Relaxed point defects in Sc2CoSbI2 (P3m1)

Each is one defect in a periodic cell, named by the atoms that it adds and removes. Nearby atoms may have rearranged, and its site needn't be the most stable one. Unless it was free, the lattice is the bulk crystal's, which may come from another functional.

One I vacancy (Co12I23Sb12Sc24, net moment 1 μB), relaxed in r2SCAN+rVV10:
71
Lattice="0 0 10.3078 0 14.7506 0 -12.7744 -7.3753 0" pbc="T T T"
I -6.385 -3.687 1.748
I -8.516 0 1.747
I -6.389 3.689 1.748
I -4.258 7.375 1.747
I 0 7.373 1.748
I -10.67 -3.737 1.757
I -4.203 0.003 1.757
I -2.104 3.638 1.757
I -10.675 3.734 1.757
I -8.571 7.378 1.757
I -2.099 11.109 1.757
Sc -8.515 -4.916 3.497
Sc -10.647 -1.238 3.492
Sc -6.379 -1.226 3.492
Sc -2.087 -1.205 3.523
Sc 0 2.41 3.523
Sc -8.524 2.464 3.492
Sc -4.26 2.459 3.497
Sc -6.396 6.15 3.492
Sc -2.128 6.137 3.492
Sc -10.688 6.17 3.523
Sc -4.251 9.839 3.492
Sc 0 9.832 3.497
Co -10.641 -3.69 4.497
Co -6.38 -3.684 4.489
Co -8.516 0 4.486
Co -4.258 0.005 4.497
Co 0 0 4.536
Co -10.65 3.685 4.497
Co -6.394 3.692 4.489
Co -2.133 3.685 4.497
Co -8.516 7.38 4.497
Co -4.258 7.375 4.486
Co 0 7.367 4.489
Co -2.125 11.061 4.497
Sb -10.643 -6.145 5.182
Sb -8.512 -2.457 5.168
Sb -4.249 -2.453 5.169
Sb -10.646 1.225 5.168
Sb -6.391 1.232 5.168
Sb -2.131 1.231 5.182
Sb -8.525 4.922 5.169
Sb -4.262 4.918 5.168
Sb 0 4.906 5.169
Sb -6.384 8.607 5.168
Sb -2.128 8.6 5.168
Sb 0 12.289 5.182
Sc -10.64 -3.683 6.869
Sc -6.379 -3.683 6.861
Sc -8.516 0 6.86
Sc -4.265 0.002 6.869
Sc 0 0 6.908
Sc -10.644 3.681 6.869
Sc -6.395 3.692 6.861
Sc -2.134 3.693 6.869
Sc -8.509 7.377 6.869
Sc -4.258 7.375 6.86
Sc 0 7.366 6.861
Sc -2.131 11.056 6.869
I -8.508 -4.912 8.613
I -10.643 -1.228 8.615
I -6.39 -1.228 8.615
I -2.133 -1.232 8.626
I -8.516 2.456 8.615
I -4.266 2.463 8.613
I 0 2.463 8.626
I -10.641 6.144 8.626
I -6.385 6.147 8.615
I -2.131 6.148 8.615
I -4.258 9.831 8.615
I 0 9.824 8.613
